Relaxed structures: RbTiOSe

In RbTiOSe, every Rb atom was replaced by K, Cs or Tl. Each began in the structure of RbTiOSe, and the atoms and the lattice relaxed within its symmetry.

CsTiOSe (Pmm2), spin-polarized, relaxed in PBEsol (GPAW):
{"group": "Pmm2", "cell": {"a": 3.551, "b": 4.27, "c": 6.899}, "sites": [["Cs", "1d", 0.5, 0.5, 0.5668], ["O", "1c", 0.5, 0, 0.8589], ["Se", "1b", 0, 0.5, 0.142], ["Ti", "1a", 0, 0, 0.9622]]}

CsTiOSe (Pmm2), held on the lattice of RbTiOSe, spin-polarized, relaxed in PBEsol (GPAW):
{"group": "Pmm2", "cell": {"a": 3.525, "b": 4.317, "c": 6.486}, "sites": [["Cs", "1d", 0.5, 0.5, 0.5717], ["O", "1c", 0.5, 0, 0.8556], ["Se", "1b", 0, 0.5, 0.1392], ["Ti", "1a", 0, 0, 0.9634]]}
